Relaxed structures: R-3m Y2C(0001) on P63/mmc Mg(0001)

3 cells of Y2C(0001) on 4 of Mg(0001), with [1-100] along [11-20]; the film is strained by +0.5% and +0.5% in the plane and −0.1% along its normal. The learned potential PET-MAD placed the film on the substrate, for up to three pairs of terminations. DFT then relaxed up to 6 Å on each side of the interface, with the rest of the substrate held and the rest of the film rigid, and the same atoms of each slab alone.

The interface (6 C, 20 Mg and 12 Y atoms), relaxed in r2SCAN+rVV10:
38
Lattice="6.2835 0 0 -3.1418 5.4417 0 0 0 35.84" pbc="T T F"
Mg 1.571 0.907 6.852
Mg 4.713 0.907 6.852
Mg 0 3.628 6.852
Mg 3.142 3.628 6.852
Mg 0.001 1.813 9.468
Mg 3.143 1.813 9.468
Mg -1.57 4.534 9.468
Mg 1.572 4.534 9.468
Mg 1.571 0.907 12.065
Mg 4.713 0.907 12.065
Mg 0 3.628 12.065
Mg 3.142 3.628 12.065
Mg 3.143 1.812 14.63
Mg 1.533 4.564 14.64
Mg 0.02 1.824 14.692
Mg -1.588 4.527 14.653
Mg 3.008 3.631 17.131
Mg 1.635 0.829 17.288
Mg 4.779 0.981 17.282
Mg -0.045 3.621 17.339
Y 0.582 1.81 20.271
Y 3.763 3.616 20.26
Y 0.582 5.423 20.269
C 4.78 1.804 21.578
C 1.651 3.62 21.569
C -1.502 5.434 21.578
Y 2.687 1.803 22.936
Y -0.451 3.615 22.94
Y 2.687 5.425 22.936
Y 4.762 1.791 26.273
Y 1.62 3.605 26.273
Y -1.522 5.419 26.273
C 2.663 1.792 27.656
C -0.479 3.606 27.656
C 2.663 5.419 27.656
Y 0.573 1.792 28.942
Y 3.714 3.606 28.942
Y 0.573 5.42 28.942

The strained slab of R-3m Y2C(0001) alone (6 C and 12 Y atoms), relaxed in r2SCAN+rVV10:
18
Lattice="6.2835 0 0 -3.1418 5.4417 0 0 0 22.4" pbc="T T F"
Y 3.738 0.009 6.919
Y 0.596 1.823 6.919
Y 3.738 3.637 6.919
C 1.643 0.01 8.122
C 4.785 1.823 8.122
C 1.643 3.637 8.122
Y 5.832 0.011 9.579
Y 2.69 1.824 9.579
Y -0.452 3.638 9.579
Y 1.62 0.01 12.882
Y 4.762 1.824 12.882
Y 1.62 3.638 12.882
C 5.805 0.01 14.264
C 2.663 1.824 14.264
C -0.479 3.638 14.264
Y 3.715 0.011 15.551
Y 0.573 1.825 15.551
Y 3.715 3.639 15.551
